Relaxed structures from a DFT study of an O vacancy in amorphous In-Zn oxide (In:Zn = 1:2)

They can include metastable forms and reference structures, such as a clean host or a free molecule. Learned potentials proposed many of the starting structures, and made any amorphous part.

A periodic cell (In24O83Zn48, charge +2), relaxed in r2SCAN:
155
Lattice="12.459 0 0 0 12.459 0 0 0 12.459" pbc="T T T"
Zn 3.547 6.787 0.062
In 12.315 6.816 0.064
In 5.45 3.594 0.249
Zn 2.586 1.593 0.264
Zn 11.782 1.759 0.25
Zn 1.86 4.186 0.255
Zn 1.628 10.862 0.258
Zn 8.397 2.339 0.396
O 8.027 11.646 0.432
O 10.31 3.123 0.575
Zn 8.072 9.439 0.78
Zn 4.745 9.607 0.76
O 8.253 7.026 0.898
Zn 11.586 9.466 0.94
O 7.402 3.916 1.053
In 9.248 5.152 1.132
O 12.406 11.189 1.234
O 5.109 11.505 1.271
In 9.987 12.115 1.298
O 11.325 5.554 1.351
Zn 6.721 0.218 1.523
In 6.209 6.857 1.517
O 2.873 9.901 1.454
O 9.777 9.97 1.584
O 6.358 8.939 1.711
O 0.306 8.072 1.799
O 3.839 6.944 2.006
O 11.575 1.115 2.088
O 8.752 1.332 2.096
O 2.496 0.996 2.156
O 1.802 4.369 2.241
Zn 2.245 8.238 2.268
O 4.978 3.622 2.444
Zn 3.645 5.077 2.701
In 3.553 11.564 2.659
In 10.368 2.757 2.811
Zn 12.436 5.136 2.828
Zn 6.996 4.137 2.997
In 0.233 11.991 3.105
O 9.125 4.537 3.165
In 1.514 2.531 3.286
O 6.813 6.112 3.385
Zn 9.312 9.933 3.435
O 6.411 0.609 3.507
Zn 11.691 8.162 3.526
Zn 6.248 9.3 3.58
O 9.987 11.817 3.709
O 12.103 3.474 3.848
Zn 8.701 6.419 3.947
In 5.056 2.217 4.106
O 12.039 10.063 4.079
O 4.736 10.543 4.11
O 2.072 11.37 4.141
In 8.446 0.668 4.235
O 9.717 8.076 4.17
O 2.17 8.288 4.248
O 12.395 6.455 4.322
O 7.665 10.222 4.528
O 0.652 1.036 4.586
O 3.702 5.527 4.626
Zn 1.935 6.428 4.735
O 3.02 2.636 4.765
O 9.707 2.266 4.897
O 6.604 3.479 4.888
Zn 5.539 6.205 4.888
Zn 3.83 8.958 4.903
O 5.588 8.142 5.024
Zn 1.234 9.841 5.093
Zn 2.5 0.504 5.312
Zn 10.992 11.165 5.298
In 6.057 11.631 5.403
Zn 8.524 3.716 5.562
O 4.654 0.779 5.675
In 11.729 2.075 5.789
O 9.095 5.638 5.775
Zn 8.651 9 5.774
In 11.189 5.846 5.913
Zn 3.209 4.216 5.988
O 7.81 0.174 6.213
O 11.42 0.047 6.649
O 1.727 5.587 6.564
O 10.026 10.083 6.604
O 11.44 3.974 6.801
Zn 5.96 4.054 6.847
O 6.086 6.017 6.825
O 3.477 8.555 6.9
O 0.855 9.513 6.942
In 5.632 8.289 7.149
O 5.405 10.6 7.168
O 2.57 12.241 7.161
O 7.805 8.208 7.285
O 0.772 2.142 7.43
O 11.743 7.162 7.437
In 1.605 7.576 7.409
O 4.237 3.458 7.478
O 7.714 3.536 7.501
Zn 0.895 4.092 7.517
Zn 3.324 10.453 7.469
Zn 0.668 0.118 7.633
Zn 7.667 1.584 7.58
In 8.079 6.135 7.643
Zn 11.476 9.19 7.559
In 4.112 1.323 7.652
In 9.727 11.754 7.907
Zn 10.301 3.271 8.283
O 9.482 1.347 8.419
O 6.045 1.034 8.611
Zn 6.265 11.525 8.64
O 9.559 5.033 8.722
Zn 11.001 6.387 9.149
Zn 7.984 9.006 9.142
O 11.134 10.583 9.127
O 8.115 11.022 9.12
O 5.836 8.538 9.213
O 1.69 4.148 9.317
O 1.33 7.657 9.422
O 3.116 10.485 9.447
O 3.192 1.679 9.514
O 9.741 7.921 9.452
O 0.728 0.224 9.609
In 0.86 2.301 9.798
In 3.831 3.759 9.776
O 7.338 6.244 9.773
O 3.732 5.832 9.922
O 11.25 2.821 9.983
Zn 1.707 9.355 10.042
Zn 2.631 12.291 10
In 7.931 4.239 10.089
Zn 1.668 5.918 10.186
Zn 4.731 9.74 10.278
Zn 9.901 1.377 10.362
O 5.883 3.593 10.441
In 5.445 6.819 10.413
Zn 10.991 9.164 10.38
Zn 6.38 1.641 10.466
O 5.725 11.397 10.611
O 12.016 5.747 10.676
Zn 11.967 11.634 10.662
O 8.258 2.273 10.891
Zn 7.646 11.092 11.094
Zn 11.004 4.204 11.342
In 8.879 7.249 11.305
O 7.864 9.104 11.294
O 0.498 10.048 11.31
O 9.273 5.17 11.479
O 10.757 0.288 11.738
O 4.426 8.402 11.704
O 2.808 12.279 11.943
O 0.916 2.53 12.01
O 3.478 3.275 12.045
O 10.832 8.22 12.016
Zn 4.766 12.374 12.014
O 1.808 6.068 12.208
O 5.955 1.458 12.433
O 5.365 5.812 12.389

A periodic cell (In24O83Zn48, charge +2), relaxed in HSE06:
155
Lattice="12.459 0 0 0 12.459 0 0 0 12.459" pbc="T T T"
Zn 3.556 6.774 0.052
In 12.313 6.808 0.09
In 5.442 3.593 0.246
Zn 1.648 10.857 0.243
Zn 2.576 1.587 0.264
Zn 11.773 1.743 0.254
Zn 1.86 4.185 0.266
Zn 8.39 2.354 0.397
O 8.014 11.647 0.429
O 10.308 3.121 0.582
Zn 8.052 9.492 0.792
Zn 4.742 9.581 0.771
O 8.272 7.007 0.925
O 7.396 3.931 1.033
Zn 11.59 9.478 0.975
In 9.259 5.143 1.146
O 12.454 11.18 1.237
O 5.095 11.497 1.267
In 9.957 12.126 1.304
O 11.328 5.541 1.358
Zn 6.698 0.224 1.515
In 6.232 6.853 1.505
O 2.878 9.89 1.454
O 9.774 10.001 1.587
O 6.358 8.924 1.721
O 0.297 8.062 1.817
O 3.83 6.936 1.992
O 11.531 1.071 2.079
O 8.734 1.335 2.091
O 2.484 0.983 2.159
O 1.801 4.351 2.252
Zn 2.242 8.231 2.272
O 4.976 3.613 2.429
Zn 3.646 5.073 2.701
In 3.548 11.546 2.651
In 10.361 2.732 2.804
Zn 12.427 5.113 2.842
Zn 6.982 4.144 2.977
In 0.249 11.989 3.091
O 9.124 4.521 3.162
In 1.533 2.522 3.294
O 6.809 6.118 3.374
Zn 9.311 9.935 3.444
O 6.396 0.62 3.494
Zn 11.683 8.152 3.543
Zn 6.24 9.293 3.593
O 9.943 11.822 3.719
O 12.104 3.429 3.82
Zn 8.697 6.421 3.947
In 5.057 2.217 4.099
O 12.019 10.088 4.074
O 4.73 10.542 4.109
O 2.076 11.364 4.13
In 8.424 0.678 4.227
O 9.715 8.083 4.17
O 12.378 6.431 4.34
O 2.17 8.281 4.253
O 7.654 10.208 4.536
O 0.655 1.026 4.575
O 3.697 5.529 4.622
Zn 1.927 6.425 4.744
O 3.034 2.644 4.751
O 9.714 2.251 4.873
O 6.59 3.478 4.856
Zn 5.537 6.205 4.886
Zn 3.829 8.954 4.915
O 5.583 8.137 5.04
Zn 1.214 9.83 5.071
Zn 2.508 0.485 5.308
Zn 10.969 11.198 5.297
In 6.041 11.635 5.391
Zn 8.532 3.718 5.518
O 4.641 0.78 5.664
In 11.734 2.076 5.772
O 9.098 5.648 5.773
Zn 8.643 9.019 5.796
In 11.175 5.849 5.933
Zn 3.222 4.221 5.986
O 7.762 0.191 6.168
O 1.734 5.6 6.577
O 10.029 10.097 6.614
O 11.424 0.064 6.653
Zn 5.986 4.035 6.831
O 11.416 3.97 6.79
O 6.09 6.002 6.822
O 3.488 8.567 6.908
O 0.846 9.468 6.914
In 5.641 8.29 7.148
O 5.423 10.604 7.162
O 2.582 12.255 7.167
O 7.811 8.18 7.293
O 0.765 2.167 7.406
O 7.754 3.508 7.42
In 1.626 7.58 7.409
O 4.255 3.458 7.468
Zn 0.871 4.11 7.525
O 11.722 7.141 7.455
Zn 11.477 9.171 7.541
Zn 3.362 10.47 7.485
Zn 0.68 0.161 7.632
In 4.128 1.335 7.641
Zn 7.682 1.566 7.562
In 8.06 6.108 7.637
In 9.777 11.733 7.95
Zn 10.261 3.269 8.272
O 9.479 1.309 8.432
O 6.052 1.037 8.601
Zn 6.298 11.532 8.629
O 9.516 5.025 8.742
O 11.163 10.576 9.134
O 8.136 11 9.114
Zn 10.968 6.38 9.165
O 5.827 8.524 9.201
Zn 7.993 8.978 9.151
O 1.685 4.149 9.322
O 1.36 7.656 9.407
O 3.213 1.696 9.494
O 9.753 7.932 9.506
O 3.122 10.499 9.45
O 0.728 0.265 9.611
In 0.845 2.325 9.805
In 3.828 3.759 9.777
O 7.33 6.256 9.78
O 11.243 2.839 9.973
O 3.74 5.817 9.955
Zn 1.718 9.356 10.028
Zn 2.63 12.313 9.991
In 7.926 4.289 10.163
Zn 1.662 5.925 10.199
Zn 4.739 9.736 10.268
Zn 9.897 1.402 10.369
Zn 6.385 1.673 10.449
O 5.881 3.613 10.444
In 5.445 6.82 10.411
Zn 11.047 9.153 10.397
O 5.733 11.392 10.596
O 12.012 5.765 10.691
Zn 11.981 11.65 10.661
O 8.26 2.312 10.886
Zn 7.641 11.073 11.083
Zn 11.006 4.215 11.342
O 7.853 9.094 11.319
O 0.509 10.057 11.289
In 8.913 7.284 11.359
O 9.287 5.206 11.502
O 10.745 0.284 11.736
O 4.431 8.398 11.692
O 2.822 12.286 11.93
O 0.904 2.528 12.012
O 10.857 8.226 12.046
Zn 4.78 12.362 12.005
O 3.476 3.274 12.052
O 1.798 6.069 12.219
O 5.952 1.464 12.417
O 5.384 5.817 12.393

A periodic cell (In24O83Zn48), relaxed in r2SCAN:
155
Lattice="12.459 0 0 0 12.459 0 0 0 12.459" pbc="T T T"
O 5.774 1.429 0.01
Zn 1.718 4.056 0.144
In 5.374 3.606 0.194
In 12.293 6.816 0.156
O 8.115 12.156 0.177
Zn 1.619 10.854 0.331
Zn 12.047 1.925 0.37
Zn 8.339 2.16 0.377
O 10.221 3.053 0.59
Zn 2.943 1.618 0.697
Zn 4.666 9.486 0.741
O 8.223 6.898 0.783
Zn 8.17 9.03 0.817
O 7.358 3.854 0.941
In 9.239 4.981 0.979
Zn 11.513 9.455 1.034
In 10.023 12.207 1.091
O 5.221 11.314 1.212
O 12.376 11.138 1.274
O 1.354 2.557 1.375
O 11.226 5.572 1.382
In 6.132 6.76 1.428
Zn 6.686 0.19 1.495
O 2.846 9.917 1.546
O 9.639 10.092 1.503
O 6.357 8.826 1.679
O 3.872 7.04 1.897
O 0.255 8.06 1.877
O 11.483 1.017 2.024
O 8.717 1.332 2.187
Zn 2.205 8.237 2.297
O 4.947 3.778 2.378
O 3.536 1.101 2.534
In 3.71 11.491 2.719
In 10.343 2.68 2.754
Zn 3.684 5.258 2.798
Zn 6.92 4.119 2.905
O 1.719 5.037 3.026
Zn 12.162 5.277 3.005
O 9.05 4.493 3.099
In 0.101 11.995 3.159
O 6.827 6.101 3.289
In 1.492 2.878 3.394
Zn 9.267 10.078 3.385
O 6.399 0.51 3.466
Zn 6.289 9.267 3.546
Zn 11.63 8.202 3.648
O 11.945 3.504 3.827
Zn 8.709 6.489 3.784
O 10.054 11.839 3.808
In 4.909 2.116 3.877
O 2.03 11.418 4.04
O 9.601 8.199 4.055
In 8.41 0.648 4.239
O 12.063 10.049 4.162
O 4.738 10.4 4.162
O 2.156 8.194 4.273
O 0.673 1.144 4.485
O 12.121 6.545 4.529
O 7.649 10.279 4.517
Zn 1.815 6.259 4.61
O 3.912 5.665 4.703
O 3.014 2.775 4.826
O 9.691 2.232 4.896
O 6.653 3.375 4.85
Zn 5.742 6.176 4.94
Zn 3.89 8.694 4.861
Zn 1.348 9.857 5.033
Zn 8.624 3.851 5.063
O 5.741 8.117 5.052
Zn 2.494 0.558 5.197
Zn 11 11.15 5.369
In 6.009 11.636 5.388
O 4.605 0.777 5.578
O 8.979 5.703 5.605
Zn 8.662 9.046 5.738
In 11.703 2.059 5.753
Zn 3.426 4.334 5.999
O 7.726 0.2 6.189
In 11.025 5.957 6.198
O 1.826 5.622 6.513
O 11.481 0.042 6.665
O 11.476 3.967 6.674
O 10.092 10.018 6.664
Zn 6.176 3.898 6.775
O 6.119 5.873 6.859
O 3.558 8.563 6.872
O 1.092 9.64 6.954
In 5.665 8.461 7.147
O 2.577 12.264 7.059
O 5.422 10.635 7.196
Zn 0.954 4.115 7.313
O 7.802 8.26 7.264
O 0.812 2.176 7.369
In 1.731 7.585 7.403
O 4.399 3.425 7.457
O 11.984 7.375 7.517
Zn 3.108 10.424 7.518
Zn 0.736 0.125 7.597
In 4.122 1.293 7.576
Zn 7.709 1.529 7.626
In 8.045 6.174 7.573
Zn 11.716 9.361 7.602
O 7.918 3.548 7.873
Zn 10.071 3.538 8.049
In 9.754 11.639 7.992
O 9.923 5.531 8.137
O 9.422 1.129 8.444
O 6.039 1.025 8.604
Zn 6.288 11.539 8.661
O 1.775 4.234 9.183
Zn 11.077 6.683 9.157
O 5.824 8.363 9.247
Zn 7.939 8.984 9.161
O 11.216 10.554 9.185
O 8.098 10.936 9.159
O 3.209 1.667 9.43
O 1.951 7.524 9.441
O 9.695 8.034 9.534
O 3.153 10.562 9.49
O 0.761 0.302 9.571
In 0.686 2.398 9.569
O 11.019 2.956 9.602
In 3.822 3.69 9.712
O 7.353 6.089 9.686
In 5.205 6.362 9.915
In 7.83 4.056 10.064
Zn 2.634 12.359 10.104
Zn 1.431 5.848 10.187
Zn 4.803 9.681 10.222
Zn 9.952 1.408 10.31
Zn 2.125 9.137 10.436
Zn 6.322 1.501 10.524
O 5.829 3.481 10.47
Zn 10.964 9.222 10.514
O 5.747 11.364 10.63
O 11.976 5.947 10.661
Zn 12.137 11.619 10.672
O 8.212 2.146 10.875
Zn 11.116 4.172 11.151
In 8.741 7.115 11.168
Zn 7.658 11.036 11.173
O 9.321 5.057 11.272
O 0.631 9.991 11.306
O 7.817 9.065 11.357
O 0.342 3.138 11.512
O 3.874 8.614 11.628
O 10.962 0.389 11.65
O 3.412 3.27 11.968
Zn 4.71 12.244 12.039
O 10.795 8.235 12.108
O 2.748 12.393 12.103
O 5.284 5.848 12.211
O 1.781 5.977 12.202
Zn 3.514 6.813 12.413

A periodic cell (In24O83Zn48), relaxed in HSE06:
155
Lattice="12.459 0 0 0 12.459 0 0 0 12.459" pbc="T T T"
O 5.77 1.436 0.005
Zn 1.712 4.04 0.124
In 5.373 3.615 0.187
In 12.283 6.82 0.164
O 8.107 12.141 0.178
Zn 1.661 10.864 0.342
Zn 12.044 1.907 0.375
Zn 8.324 2.186 0.379
O 10.216 3.063 0.591
Zn 2.958 1.618 0.706
O 8.225 6.886 0.775
Zn 8.206 9.008 0.824
Zn 4.674 9.467 0.762
O 7.347 3.87 0.94
In 9.236 4.982 0.977
Zn 11.554 9.487 1.03
In 9.998 12.219 1.086
O 5.225 11.301 1.221
O 12.431 11.155 1.295
O 1.359 2.545 1.379
O 11.221 5.573 1.373
In 6.136 6.759 1.423
Zn 6.68 0.184 1.495
O 9.658 10.113 1.505
O 2.867 9.911 1.568
O 6.375 8.809 1.691
O 3.876 7.029 1.888
O 0.255 8.056 1.882
O 11.458 1.003 2.023
O 8.715 1.34 2.177
Zn 2.206 8.232 2.302
O 4.94 3.763 2.371
O 3.561 1.076 2.531
In 10.339 2.677 2.743
In 3.718 11.48 2.727
Zn 3.682 5.253 2.799
Zn 6.906 4.126 2.9
O 1.714 5.032 3.038
Zn 12.156 5.284 3.005
O 9.051 4.496 3.082
In 0.103 12.006 3.161
O 6.821 6.107 3.281
In 1.471 2.886 3.388
Zn 9.268 10.097 3.385
O 6.409 0.522 3.463
Zn 6.287 9.265 3.558
Zn 11.625 8.213 3.651
O 11.934 3.502 3.802
Zn 8.704 6.495 3.782
O 10.031 11.857 3.826
In 4.907 2.105 3.862
O 9.596 8.211 4.05
O 2.03 11.434 4.037
In 8.408 0.675 4.232
O 12.047 10.076 4.167
O 4.744 10.408 4.172
O 2.161 8.196 4.279
O 0.653 1.155 4.479
O 12.109 6.55 4.531
O 7.645 10.276 4.519
Zn 1.818 6.258 4.614
O 3.915 5.652 4.7
O 3.004 2.76 4.797
O 6.659 3.367 4.834
O 9.699 2.242 4.885
Zn 5.736 6.182 4.945
Zn 3.888 8.707 4.879
Zn 8.625 3.863 5.034
Zn 1.336 9.861 5.013
O 5.732 8.117 5.07
Zn 2.498 0.575 5.184
Zn 10.983 11.182 5.38
In 6.019 11.651 5.378
O 4.616 0.786 5.571
O 8.994 5.71 5.596
In 11.695 2.066 5.75
Zn 8.665 9.063 5.741
Zn 3.434 4.312 5.982
O 7.713 0.227 6.157
In 11.025 5.963 6.193
O 1.835 5.63 6.52
O 11.488 0.062 6.673
O 11.472 3.979 6.661
O 10.104 10.023 6.675
Zn 6.193 3.874 6.771
O 6.146 5.832 6.843
O 3.561 8.579 6.886
O 1.099 9.619 6.94
In 5.668 8.516 7.142
O 2.582 12.286 7.05
O 5.459 10.656 7.186
Zn 0.947 4.136 7.326
O 7.795 8.257 7.256
O 0.781 2.203 7.382
O 4.406 3.408 7.441
In 1.743 7.583 7.406
O 11.989 7.36 7.518
Zn 3.056 10.431 7.528
Zn 0.747 0.17 7.598
In 4.159 1.282 7.567
Zn 7.746 1.5 7.634
In 8.04 6.183 7.553
Zn 11.729 9.344 7.593
O 7.942 3.523 7.888
Zn 10.07 3.576 8.044
In 9.786 11.599 8.035
O 9.91 5.555 8.112
O 9.427 1.06 8.478
O 6.064 1.018 8.601
Zn 6.313 11.539 8.67
O 1.766 4.216 9.203
Zn 11.066 6.675 9.159
O 5.812 8.346 9.229
Zn 7.927 8.964 9.161
O 11.237 10.526 9.201
O 8.112 10.906 9.168
O 3.28 1.643 9.419
O 1.927 7.524 9.436
O 3.145 10.563 9.487
O 0.762 0.337 9.579
In 0.625 2.417 9.567
O 10.986 2.97 9.604
O 9.675 8.008 9.562
In 3.813 3.664 9.71
O 7.342 6.075 9.665
In 5.196 6.338 9.875
In 7.815 4.05 10.053
Zn 2.635 12.373 10.106
Zn 1.421 5.85 10.197
Zn 4.789 9.663 10.219
Zn 9.935 1.409 10.327
Zn 2.12 9.137 10.436
Zn 6.314 1.517 10.52
O 5.821 3.492 10.467
Zn 10.923 9.209 10.524
O 5.745 11.338 10.626
O 11.962 5.945 10.672
Zn 12.159 11.619 10.674
O 8.202 2.16 10.879
Zn 11.098 4.176 11.171
In 8.684 7.084 11.156
Zn 7.643 11.008 11.182
O 9.287 5.052 11.271
O 0.662 10.019 11.326
O 7.819 9.04 11.37
O 0.323 3.124 11.514
O 3.871 8.616 11.637
O 10.956 0.373 11.655
O 3.419 3.275 11.965
Zn 4.733 12.229 12.047
O 10.827 8.258 12.13
O 2.776 12.402 12.1
O 5.296 5.848 12.216
O 1.767 5.977 12.209
Zn 3.52 6.802 12.404

A periodic cell (In24O83Zn48), relaxed in r2SCAN:
155
Lattice="12.459 0 0 0 12.459 0 0 0 12.459" pbc="T T T"
O 5.856 1.411 0.004
Zn 1.722 4.043 0.133
In 5.377 3.603 0.198
In 12.325 6.791 0.153
Zn 1.628 10.853 0.297
O 8.036 11.685 0.294
Zn 12.023 1.94 0.376
Zn 8.33 2.227 0.382
O 10.21 3.035 0.62
Zn 2.925 1.605 0.693
Zn 4.639 9.492 0.739
Zn 7.997 9.58 0.742
O 8.274 6.828 0.83
O 7.351 3.868 0.941
In 9.271 4.97 0.985
Zn 11.546 9.43 1.039
In 10.012 12.159 1.076
O 12.403 11.132 1.25
O 5.194 11.33 1.205
O 1.336 2.545 1.363
O 11.276 5.524 1.363
In 6.222 6.809 1.38
Zn 6.701 0.178 1.501
O 2.831 9.92 1.537
O 9.726 10.057 1.542
O 6.363 8.882 1.652
O 3.898 7.064 1.892
O 0.274 8.036 1.875
O 11.46 0.993 2.011
O 8.67 1.211 2.074
Zn 2.22 8.23 2.289
O 4.946 3.773 2.378
O 3.523 1.111 2.535
In 3.696 11.494 2.711
In 10.325 2.639 2.755
Zn 3.706 5.282 2.783
Zn 6.906 4.144 2.9
O 1.737 5.021 3.013
Zn 12.176 5.246 3.004
O 9.042 4.452 3.098
In 0.104 11.983 3.137
O 6.825 6.118 3.276
In 1.507 2.864 3.383
Zn 9.312 10.032 3.402
O 6.396 0.513 3.481
Zn 6.297 9.268 3.536
Zn 11.645 8.179 3.646
O 11.946 3.47 3.816
Zn 8.7 6.489 3.778
O 10.063 11.828 3.81
In 4.904 2.123 3.884
O 2.029 11.406 4.035
O 9.622 8.171 4.1
O 12.064 10.036 4.143
O 4.737 10.396 4.141
In 8.405 0.589 4.229
O 2.157 8.185 4.265
O 0.678 1.128 4.468
O 12.129 6.519 4.521
O 7.664 10.284 4.498
Zn 1.821 6.248 4.595
O 3.917 5.672 4.695
O 3.013 2.78 4.832
Zn 3.895 8.689 4.845
O 9.668 2.198 4.851
O 6.634 3.388 4.855
Zn 5.748 6.18 4.929
Zn 8.612 3.835 5.048
O 5.75 8.122 5.04
Zn 1.348 9.844 5.02
Zn 2.485 0.542 5.195
Zn 11.023 11.143 5.363
In 5.992 11.631 5.374
O 4.588 0.772 5.573
O 8.964 5.683 5.6
In 11.705 2.057 5.725
Zn 8.652 9.041 5.745
Zn 3.424 4.344 5.993
O 7.716 0.185 6.193
In 11.009 5.957 6.184
O 1.822 5.617 6.502
O 11.458 3.957 6.648
O 10.093 10.018 6.647
O 11.474 0.051 6.651
Zn 6.175 3.911 6.778
O 6.112 5.887 6.856
O 3.551 8.552 6.851
O 1.088 9.643 6.941
In 5.657 8.433 7.139
O 2.565 12.266 7.061
O 5.39 10.615 7.163
Zn 0.94 4.115 7.295
O 7.799 8.25 7.269
O 0.814 2.178 7.352
In 1.723 7.584 7.382
O 4.398 3.437 7.454
O 11.978 7.378 7.499
Zn 3.108 10.418 7.499
Zn 0.722 0.127 7.594
In 4.097 1.312 7.562
Zn 7.7 1.54 7.608
In 8.041 6.162 7.585
Zn 11.711 9.362 7.592
O 7.919 3.555 7.888
Zn 10.065 3.543 8.033
In 9.739 11.637 7.962
O 9.933 5.536 8.123
O 9.401 1.118 8.438
O 6.025 1.038 8.581
Zn 6.248 11.55 8.598
O 8.06 10.913 9.083
O 1.778 4.239 9.166
Zn 11.068 6.695 9.151
O 5.798 8.353 9.237
Zn 7.93 8.932 9.179
O 11.21 10.571 9.162
O 3.194 1.688 9.424
O 1.961 7.531 9.418
O 3.144 10.565 9.472
O 0.756 0.308 9.572
In 0.71 2.403 9.556
O 11.029 2.95 9.575
O 9.714 8.049 9.566
In 3.835 3.713 9.7
O 7.376 6.103 9.696
In 5.242 6.354 9.933
In 7.853 4.08 10.096
Zn 2.637 12.362 10.084
Zn 1.46 5.857 10.17
Zn 4.792 9.682 10.207
Zn 9.959 1.418 10.285
Zn 2.124 9.139 10.416
Zn 6.326 1.513 10.493
O 5.848 3.48 10.478
Zn 11.053 9.212 10.497
O 12.008 5.961 10.636
O 5.712 11.393 10.574
Zn 12.113 11.635 10.657
O 8.222 2.127 10.895
Zn 7.631 11.062 11.007
Zn 11.143 4.201 11.093
O 9.362 5.07 11.268
In 8.833 7.196 11.293
O 7.766 9.051 11.328
O 0.614 9.992 11.27
O 0.33 3.133 11.503
O 10.9 0.363 11.644
O 3.86 8.624 11.618
O 3.424 3.247 11.973
Zn 4.727 12.263 12.03
O 10.838 8.214 12.092
O 2.759 12.394 12.082
O 5.303 5.86 12.211
O 1.811 5.962 12.188
Zn 3.536 6.816 12.417

A periodic cell (In24O83Zn48), relaxed in HSE06:
155
Lattice="12.459 0 0 0 12.459 0 0 0 12.459" pbc="T T T"
Zn 1.719 4.021 0.11
In 5.375 3.609 0.189
In 12.329 6.782 0.171
Zn 1.646 10.857 0.302
O 8.03 11.674 0.293
Zn 12.014 1.932 0.383
Zn 8.312 2.246 0.384
O 10.202 3.037 0.627
Zn 2.936 1.599 0.699
Zn 4.63 9.467 0.761
Zn 7.993 9.587 0.761
O 7.337 3.882 0.939
O 8.294 6.82 0.853
In 9.269 4.962 0.991
Zn 11.559 9.445 1.058
In 9.99 12.169 1.073
O 5.193 11.311 1.21
O 12.436 11.139 1.264
O 1.338 2.53 1.364
O 11.274 5.515 1.356
In 6.241 6.803 1.367
Zn 6.688 0.17 1.497
O 9.734 10.081 1.547
O 2.834 9.918 1.554
O 6.364 8.862 1.667
O 3.887 7.058 1.879
O 0.269 8.032 1.882
O 11.438 0.978 2.013
O 8.665 1.213 2.063
Zn 2.219 8.223 2.296
O 4.936 3.758 2.366
O 3.547 1.084 2.527
In 10.319 2.631 2.749
In 3.701 11.482 2.715
Zn 3.702 5.279 2.777
Zn 6.888 4.149 2.896
O 1.728 5.013 3.021
Zn 12.169 5.247 3.007
O 9.041 4.446 3.084
In 0.108 11.99 3.134
O 6.816 6.123 3.267
In 1.485 2.87 3.374
Zn 9.31 10.047 3.41
O 6.4 0.519 3.473
Zn 6.287 9.262 3.553
Zn 11.638 8.19 3.661
O 11.934 3.462 3.797
Zn 8.693 6.496 3.772
O 10.03 11.843 3.826
In 4.899 2.111 3.866
O 2.026 11.423 4.027
O 9.617 8.183 4.099
O 12.046 10.066 4.147
In 8.394 0.615 4.224
O 4.735 10.402 4.15
O 2.158 8.188 4.273
O 0.659 1.136 4.46
O 12.118 6.521 4.521
O 7.654 10.274 4.504
Zn 1.825 6.245 4.596
O 3.916 5.66 4.685
O 9.672 2.205 4.838
O 3.002 2.764 4.8
O 6.637 3.372 4.834
Zn 5.738 6.186 4.93
Zn 3.889 8.699 4.871
Zn 8.61 3.843 5.021
Zn 1.335 9.853 4.999
O 5.739 8.122 5.063
Zn 2.487 0.56 5.183
Zn 11 11.185 5.372
In 5.995 11.643 5.365
O 4.596 0.78 5.564
O 8.976 5.687 5.586
In 11.699 2.064 5.72
Zn 8.653 9.054 5.755
Zn 3.433 4.323 5.972
O 7.693 0.211 6.159
In 11.006 5.964 6.175
O 1.835 5.624 6.505
O 11.453 3.969 6.632
O 11.48 0.076 6.658
O 10.105 10.025 6.654
Zn 6.193 3.885 6.771
O 6.134 5.843 6.832
O 3.557 8.565 6.87
O 1.101 9.626 6.922
In 5.664 8.486 7.142
O 2.569 12.289 7.053
O 5.416 10.636 7.156
Zn 0.934 4.138 7.302
O 7.795 8.241 7.27
O 0.785 2.206 7.363
O 4.405 3.418 7.434
In 1.736 7.583 7.38
O 11.988 7.367 7.487
Zn 3.067 10.428 7.508
Zn 0.732 0.171 7.595
In 4.136 1.3 7.554
Zn 7.739 1.511 7.617
In 8.031 6.163 7.562
Zn 11.729 9.35 7.573
O 7.947 3.529 7.898
Zn 10.061 3.589 8.025
In 9.77 11.584 8.016
O 9.925 5.569 8.094
O 9.398 1.034 8.481
O 6.051 1.028 8.579
Zn 6.28 11.545 8.605
Zn 11.067 6.694 9.141
O 8.072 10.864 9.094
O 1.769 4.225 9.183
O 5.786 8.337 9.225
Zn 7.931 8.885 9.199
O 11.253 10.553 9.165
O 3.267 1.672 9.411
O 1.915 7.539 9.41
O 3.131 10.57 9.471
O 0.761 0.352 9.58
In 0.649 2.43 9.551
O 10.993 2.97 9.573
O 9.739 8.053 9.607
In 3.832 3.697 9.689
O 7.373 6.094 9.656
In 5.253 6.33 9.902
In 7.843 4.1 10.095
Zn 2.642 12.385 10.084
Zn 1.452 5.86 10.176
Zn 4.775 9.664 10.202
Zn 9.939 1.429 10.301
Zn 2.12 9.142 10.413
Zn 6.324 1.54 10.484
O 5.843 3.499 10.477
Zn 11.116 9.198 10.513
O 11.997 5.968 10.645
O 5.711 11.362 10.569
Zn 12.127 11.656 10.65
O 8.216 2.163 10.895
Zn 7.615 11.017 11.013
Zn 11.126 4.216 11.105
O 9.341 5.089 11.279
In 8.897 7.218 11.344
O 0.612 10.004 11.274
O 7.773 9.017 11.356
O 0.306 3.127 11.501
O 3.842 8.629 11.622
O 10.888 0.355 11.65
O 3.431 3.246 11.971
Zn 4.747 12.241 12.031
O 10.864 8.211 12.116
O 2.778 12.392 12.078
O 5.316 5.864 12.215
O 1.801 5.957 12.191
Zn 3.543 6.806 12.405
O 5.853 1.411 12.451
